Relaxed surfaces of ZnBeTe2 (I-42d)

Miller indices refer to the conventional cell with roughly a = 5.9 Å, c = 11.7 Å. A slab's termination, or an adsorbate's site, needn't be the most stable one. Unless it was free, the lattice is the bulk crystal's, which may come from another functional.

A (110) slab with CO added as an adsorbate (4 Be, 1 C, 1 O, 8 Te and 4 Zn atoms), relaxed in RPBE with the first 8 atoms held:
18
Lattice="7.2984 0 0 -2.3562 6.9076 0 0 0 20.8821" pbc="T T F"
Te 2.641 6.122 5.711
Te -0.079 2.474 5.946
Zn 2.23 3.641 6.505
Be 7.043 0.139 6.56
Be -1.074 3.371 8.029
Te -1.109 5.885 8.04
Zn 1.437 6.836 8.001
Te 3.855 2.614 8.315
Te 0.201 2.618 10.076
Be 2.58 3.377 10.343
Te 2.533 5.889 10.332
Zn -2.218 6.83 10.363
Zn 5.881 3.654 11.894
Be 3.588 0.048 12.144
Te 3.558 2.524 12.442
Te -1.053 6.141 12.669
C 2.006 6.491 13.638
O 2.451 6.213 14.655

A (110) slab with CO added as an adsorbate (4 Be, 1 C, 1 O, 8 Te and 4 Zn atoms), relaxed in RPBE with the first 8 atoms held:
18
Lattice="7.2984 0 0 -2.3562 6.9076 0 0 0 20.8821" pbc="T T F"
Te 2.641 6.122 5.711
Te -0.079 2.474 5.946
Zn 2.23 3.641 6.505
Be 7.043 0.139 6.56
Be -1.074 3.371 8.029
Te -1.109 5.885 8.04
Zn 1.437 6.836 8.001
Te 3.855 2.614 8.315
Te 0.193 2.618 10.073
Be 2.57 3.368 10.34
Te 2.537 5.881 10.347
Zn -2.217 6.836 10.36
Be 3.385 0.136 11.825
Zn 6.012 3.52 12.08
Te 3.565 2.472 12.418
Te -1.023 6.122 12.651
C -0.375 2.76 14.036
O -0.182 2.62 15.151

A (110) slab (4 Be, 8 Te and 4 Zn atoms), relaxed in RPBE with the first 8 atoms held:
16
Lattice="7.2984 0 0 -2.3562 6.9076 0 0 0 20.8821" pbc="T T F"
Te 2.641 6.122 5.711
Te -0.079 2.474 5.946
Zn 2.23 3.641 6.505
Be 7.043 0.139 6.56
Be -1.074 3.371 8.029
Te -1.109 5.885 8.04
Zn 1.437 6.836 8.001
Te 3.855 2.614 8.315
Te 0.206 2.614 10.069
Te 2.54 5.885 10.343
Be 2.576 3.373 10.354
Zn -2.215 6.836 10.383
Be 3.395 0.141 11.826
Zn 5.883 3.64 11.886
Te 3.57 2.474 12.437
Te -1.009 6.126 12.674
